Relaxed structures: CaAg4P2

Hydrostatic pressure was applied to CaAg4P2. The atoms and the lattice relaxed at each pressure.

CaAg4P2 (Cmmm), relaxed in SOGGA (VASP):
{"group": "Cmmm", "cell": {"a": 4.092, "b": 14.622, "c": 4.079}, "sites": [["Ag", "4i", 0, 0.3192, 0], ["Ag", "4j", 0, 0.1791, 0.5], ["Ca", "2a", 0, 0, 0], ["P", "4j", 0, 0.4241, 0.5]]}

CaAg4P2 (Cmmm), relaxed in HISS (our DFT code):
{"group": "Cmmm", "cell": {"a": 4.196, "b": 14.815, "c": 4.171}, "sites": [["Ag", "4i", 0, 0.3201, 0], ["Ag", "4j", 0, 0.1771, 0.5], ["Ca", "2a", 0, 0, 0], ["P", "4j", 0, 0.4256, 0.5]]}

CaAg4P2 (Cmmm), at 2.5 GPa, relaxed in r2SCAN (our DFT code):
{"group": "Cmmm", "cell": {"a": 4.1, "b": 14.961, "c": 4.082}, "sites": [["Ag", "4i", 0, 0.318, 0], ["Ag", "4j", 0, 0.1795, 0.5], ["Ca", "2a", 0, 0, 0], ["P", "4j", 0, 0.4263, 0.5]]}

CaAg4P2 (Cmmm), at 2.5 GPa, relaxed in PBEsol (our DFT code):
{"group": "Cmmm", "cell": {"a": 4.075, "b": 14.624, "c": 4.056}, "sites": [["Ag", "4i", 0, 0.3191, 0], ["Ag", "4j", 0, 0.1788, 0.5], ["Ca", "2a", 0, 0, 0], ["P", "4j", 0, 0.4246, 0.5]]}

CaAg4P2 (Cmmm), at 2.5 GPa, relaxed in SOGGA (VASP):
{"group": "Cmmm", "cell": {"a": 4.058, "b": 14.533, "c": 4.042}, "sites": [["Ag", "4i", 0, 0.3193, 0], ["Ag", "4j", 0, 0.1789, 0.5], ["Ca", "2a", 0, 0, 0], ["P", "4j", 0, 0.4243, 0.5]]}

CaAg4P2 (Cmmm), at 2.5 GPa, relaxed in HSE06 (our DFT code):
{"group": "Cmmm", "cell": {"a": 4.155, "b": 14.701, "c": 4.132}, "sites": [["Ag", "4i", 0, 0.3198, 0], ["Ag", "4j", 0, 0.1774, 0.5], ["Ca", "2a", 0, 0, 0], ["P", "4j", 0, 0.4252, 0.5]]}

CaAg4P2 (Cmmm), at 2.5 GPa, relaxed in LDA (SIESTA):
{"group": "Cmmm", "cell": {"a": 4.036, "b": 14.51, "c": 4.014}, "sites": [["Ag", "4i", 0, 0.3181, 0], ["Ag", "4j", 0, 0.1794, 0.5], ["Ca", "2a", 0, 0, 0], ["P", "4j", 0, 0.4246, 0.5]]}

CaAg4P2 (Cmmm), at 5 GPa, relaxed in r2SCAN (our DFT code):
{"group": "Cmmm", "cell": {"a": 4.068, "b": 14.853, "c": 4.046}, "sites": [["Ag", "4i", 0, 0.3182, 0], ["Ag", "4j", 0, 0.1793, 0.5], ["Ca", "2a", 0, 0, 0], ["P", "4j", 0, 0.4264, 0.5]]}

CaAg4P2 (Cmmm), at 5 GPa, relaxed in PBEsol (our DFT code):
{"group": "Cmmm", "cell": {"a": 4.043, "b": 14.541, "c": 4.022}, "sites": [["Ag", "4i", 0, 0.3193, 0], ["Ag", "4j", 0, 0.1786, 0.5], ["Ca", "2a", 0, 0, 0], ["P", "4j", 0, 0.4248, 0.5]]}

CaAg4P2 (Cmmm), at 5 GPa, relaxed in SOGGA (VASP):
{"group": "Cmmm", "cell": {"a": 4.028, "b": 14.454, "c": 4.009}, "sites": [["Ag", "4i", 0, 0.3195, 0], ["Ag", "4j", 0, 0.1787, 0.5], ["Ca", "2a", 0, 0, 0], ["P", "4j", 0, 0.4245, 0.5]]}

CaAg4P2 (Cmmm), at 5 GPa, relaxed in HSE06 (our DFT code):
{"group": "Cmmm", "cell": {"a": 4.119, "b": 14.593, "c": 4.095}, "sites": [["Ag", "4i", 0, 0.3199, 0], ["Ag", "4j", 0, 0.1774, 0.5], ["Ca", "2a", 0, 0, 0], ["P", "4j", 0, 0.4252, 0.5]]}

CaAg4P2 (Cmmm), at 5 GPa, relaxed in LDA (SIESTA):
{"group": "Cmmm", "cell": {"a": 4.009, "b": 14.436, "c": 3.983}, "sites": [["Ag", "4i", 0, 0.3183, 0], ["Ag", "4j", 0, 0.1792, 0.5], ["Ca", "2a", 0, 0, 0], ["P", "4j", 0, 0.4248, 0.5]]}

CaAg4P2 (Cmmm), at 10 GPa, relaxed in r2SCAN (our DFT code):
{"group": "Cmmm", "cell": {"a": 4.013, "b": 14.667, "c": 3.986}, "sites": [["Ag", "4i", 0, 0.3187, 0], ["Ag", "4j", 0, 0.1789, 0.5], ["Ca", "2a", 0, 0, 0], ["P", "4j", 0, 0.4265, 0.5]]}

CaAg4P2 (Cmmm), at 10 GPa, relaxed in PBEsol (our DFT code):
{"group": "Cmmm", "cell": {"a": 3.99, "b": 14.394, "c": 3.964}, "sites": [["Ag", "4i", 0, 0.3196, 0], ["Ag", "4j", 0, 0.1782, 0.5], ["Ca", "2a", 0, 0, 0], ["P", "4j", 0, 0.4252, 0.5]]}

CaAg4P2 (Cmmm), at 10 GPa, relaxed in SOGGA (VASP):
{"group": "Cmmm", "cell": {"a": 3.976, "b": 14.312, "c": 3.953}, "sites": [["Ag", "4i", 0, 0.3198, 0], ["Ag", "4j", 0, 0.1783, 0.5], ["Ca", "2a", 0, 0, 0], ["P", "4j", 0, 0.4249, 0.5]]}

CaAg4P2 (Cmmm), at 10 GPa, relaxed in HSE06 (our DFT code):
{"group": "Cmmm", "cell": {"a": 4.056, "b": 14.411, "c": 4.035}, "sites": [["Ag", "4i", 0, 0.3202, 0], ["Ag", "4j", 0, 0.1774, 0.5], ["Ca", "2a", 0, 0, 0], ["P", "4j", 0, 0.4253, 0.5]]}

CaAg4P2 (Cmmm), at 10 GPa, relaxed in HISS (our DFT code):
{"group": "Cmmm", "cell": {"a": 4.055, "b": 14.398, "c": 4.035}, "sites": [["Ag", "4i", 0, 0.3206, 0], ["Ag", "4j", 0, 0.1772, 0.5], ["Ca", "2a", 0, 0, 0], ["P", "4j", 0, 0.4256, 0.5]]}

CaAg4P2 (Cmmm), at 10 GPa, relaxed in LDA (SIESTA):
{"group": "Cmmm", "cell": {"a": 3.962, "b": 14.298, "c": 3.932}, "sites": [["Ag", "4i", 0, 0.3187, 0], ["Ag", "4j", 0, 0.1787, 0.5], ["Ca", "2a", 0, 0, 0], ["P", "4j", 0, 0.4252, 0.5]]}
